Relaxed structures: P-3m1 SrZn2P2(0001) on Pnma BiCuS2(100)

4 cells of SrZn2P2(0001) on 1 of BiCuS2(100), with [11-20] along [010]; the film is strained by +2.1% and −4.3% in the plane and +0.8% along its normal. The learned potential PET-MAD placed the film on the substrate, for up to three pairs of terminations. DFT then relaxed up to 6 Å on each side of the interface, with the rest of the substrate held and the rest of the film rigid, and the same atoms of each slab alone.

The interface (16 Bi, 16 Cu, 32 P, 32 S, 16 Sr and 32 Zn atoms), relaxed in r2SCAN+rVV10:
144
Lattice="3.8918 0 0 0 14.3842 0 0 0 64.8" pbc="T T F"
S 2.921 11.688 6.619
Bi 2.829 6.393 7.021
Bi 0.972 13.323 7.319
S 0.97 8.34 7.351
Cu 2.881 9.821 7.811
S 2.926 1.565 8.202
Cu 0.983 2.727 8.233
S 0.946 4.927 8.311
S 0.979 12.93 9.868
S 2.92 9.768 10.038
Bi 0.971 8.024 10.487
Cu 0.975 4.711 10.588
Bi 2.922 0.879 10.675
Cu 2.926 11.95 10.673
S 2.919 5.727 11.335
S 0.975 2.573 11.42
S 2.919 11.797 12.939
S 0.973 8.614 13.039
Bi 0.973 13.495 13.616
Cu 0.973 2.473 13.706
Bi 2.919 6.302 13.844
Cu 2.919 9.665 13.753
S 2.919 1.422 14.42
S 0.973 4.604 14.52
S 2.919 9.78 16.029
S 0.973 12.962 16.129
Bi 0.973 8.082 16.705
Cu 0.973 4.719 16.795
Cu 2.919 11.911 16.843
Bi 2.919 0.89 16.933
S 2.919 5.77 17.509
S 0.973 2.588 17.609
S 2.919 11.797 19.118
S 0.973 8.614 19.218
Bi 0.973 13.495 19.794
Cu 0.973 2.473 19.885
Cu 2.919 9.665 19.932
Bi 2.919 6.302 20.022
S 2.919 1.422 20.599
S 0.973 4.604 20.699
S 2.919 9.78 22.207
S 0.973 12.962 22.307
Bi 0.973 8.082 22.884
Cu 0.973 4.719 22.974
Cu 2.919 11.911 23.021
Bi 2.919 0.89 23.112
S 2.919 5.77 23.688
S 0.973 2.588 23.788
S 2.91 11.737 25.353
S 0.967 8.607 25.458
Cu 0.965 2.319 26.024
Bi 2.915 6.302 26.176
Bi 0.962 13.342 26.247
Cu 2.912 9.644 26.302
S 0.968 4.559 26.562
S 2.912 1.308 26.76
S 2.904 9.874 28.614
Cu 0.958 4.934 28.784
S 0.959 12.981 28.871
Bi 2.91 1.017 29.321
Bi 0.956 8.096 29.252
S 2.905 5.951 29.474
S 0.962 2.816 29.588
Cu 2.903 11.919 29.789
Zn 2.9 6.401 31.736
Zn 0.952 10.276 31.816
Zn 0.954 3.047 31.892
Zn 2.897 13.829 31.945
P 0.954 7.885 32.103
P 2.898 11.473 32.131
P 0.952 0.601 32.475
P 2.9 4.184 32.626
Sr 2.899 9.012 34.291
Sr 2.898 1.853 34.421
Sr 0.953 5.424 34.399
Sr 0.952 12.639 34.398
P 2.898 6.7 36.335
P 0.952 10.261 36.292
P 0.952 3.08 36.387
P 2.898 13.854 36.359
Zn 0.952 0.719 37.023
Zn 2.898 4.315 37.023
Zn 0.952 7.911 37.023
Zn 2.898 11.507 37.023
Zn 0.957 3.045 38.856
Zn 2.903 6.641 38.856
Zn 0.957 10.238 38.856
Zn 2.903 13.834 38.856
P 0.956 0.676 39.542
P 2.902 4.272 39.542
P 0.956 7.868 39.542
P 2.902 11.464 39.542
Sr 2.9 1.882 41.508
Sr 0.954 5.478 41.508
Sr 2.9 9.074 41.508
Sr 0.954 12.67 41.508
P 0.953 3.09 43.476
P 2.899 6.686 43.476
P 0.953 10.282 43.476
P 2.899 13.878 43.476
Zn 0.952 0.719 44.159
Zn 2.898 4.315 44.159
Zn 0.952 7.911 44.159
Zn 2.898 11.507 44.159
Zn 0.957 3.045 45.993
Zn 2.903 6.641 45.993
Zn 0.957 10.238 45.993
Zn 2.903 13.834 45.993
P 0.956 0.676 46.678
P 2.902 4.272 46.678
P 0.956 7.868 46.678
P 2.902 11.464 46.678
Sr 2.9 1.882 48.644
Sr 0.954 5.478 48.644
Sr 2.9 9.074 48.644
Sr 0.954 12.67 48.644
P 0.953 3.09 50.612
P 2.899 6.686 50.612
P 0.953 10.282 50.612
P 2.899 13.878 50.612
Zn 0.952 0.719 51.295
Zn 2.898 4.315 51.295
Zn 0.952 7.911 51.295
Zn 2.898 11.507 51.295
Zn 0.957 3.045 53.129
Zn 2.903 6.641 53.129
Zn 0.957 10.238 53.129
Zn 2.903 13.834 53.129
P 0.956 0.688 53.808
P 2.901 4.284 53.808
P 0.956 7.88 53.808
P 2.901 11.476 53.808
Sr 2.898 1.926 55.756
Sr 0.953 5.522 55.756
Sr 2.898 9.118 55.756
Sr 0.953 12.714 55.756
P 0.953 3.123 57.842
P 2.899 6.719 57.842
P 0.953 10.315 57.842
P 2.899 13.911 57.842
Zn 0.953 0.765 58.202
Zn 2.899 4.361 58.202
Zn 0.953 7.957 58.202
Zn 2.899 11.553 58.202

The strained slab of P-3m1 SrZn2P2(0001) alone (32 P, 16 Sr and 32 Zn atoms), relaxed in r2SCAN+rVV10:
80
Lattice="3.8918 0 0 0 14.3842 0 0 0 40.32" pbc="T T F"
Zn 0.95 3.002 7.026
Zn 2.896 6.598 7.026
Zn 0.95 10.194 7.026
Zn 2.896 13.79 7.026
P 0.95 0.636 7.382
P 2.896 4.232 7.382
P 0.95 7.829 7.382
P 2.896 11.425 7.382
Sr 2.896 1.838 9.462
Sr 0.95 5.434 9.462
Sr 2.896 9.03 9.462
Sr 0.95 12.626 9.463
P 0.95 3.078 11.428
P 2.896 6.674 11.428
P 0.95 10.27 11.428
P 2.896 13.866 11.428
Zn 0.95 0.717 12.108
Zn 2.896 4.313 12.108
Zn 0.95 7.909 12.108
Zn 2.896 11.505 12.108
Zn 0.956 3.044 13.941
Zn 2.902 6.64 13.941
Zn 0.956 10.236 13.941
Zn 2.902 13.832 13.941
P 0.955 0.674 14.627
P 2.9 4.271 14.627
P 0.955 7.867 14.627
P 2.9 11.463 14.627
Sr 2.899 1.881 16.593
Sr 0.953 5.477 16.593
Sr 2.899 9.073 16.593
Sr 0.953 12.669 16.593
P 0.951 3.088 18.561
P 2.897 6.685 18.561
P 0.951 10.281 18.561
P 2.897 13.877 18.561
Zn 0.95 0.717 19.244
Zn 2.896 4.313 19.244
Zn 0.95 7.909 19.244
Zn 2.896 11.505 19.244
Zn 0.956 3.044 21.077
Zn 2.902 6.64 21.077
Zn 0.956 10.236 21.077
Zn 2.902 13.832 21.077
P 0.955 0.674 21.763
P 2.9 4.271 21.763
P 0.955 7.867 21.763
P 2.9 11.463 21.763
Sr 2.899 1.881 23.729
Sr 0.953 5.477 23.729
Sr 2.899 9.073 23.729
Sr 0.953 12.669 23.729
P 0.951 3.088 25.697
P 2.897 6.685 25.697
P 0.951 10.281 25.697
P 2.897 13.877 25.697
Zn 0.95 0.717 26.38
Zn 2.896 4.313 26.38
Zn 0.95 7.909 26.38
Zn 2.896 11.505 26.38
Zn 0.956 3.044 28.214
Zn 2.902 6.64 28.214
Zn 0.956 10.236 28.214
Zn 2.902 13.832 28.214
P 0.954 0.687 28.893
P 2.9 4.283 28.893
P 0.954 7.879 28.893
P 2.9 11.475 28.893
Sr 2.897 1.925 30.841
Sr 0.951 5.521 30.841
Sr 2.897 9.117 30.841
Sr 0.951 12.713 30.841
P 0.952 3.122 32.927
P 2.897 6.718 32.927
P 0.952 10.314 32.927
P 2.897 13.91 32.927
Zn 0.952 0.763 33.287
Zn 2.898 4.359 33.287
Zn 0.952 7.955 33.287
Zn 2.898 11.551 33.287
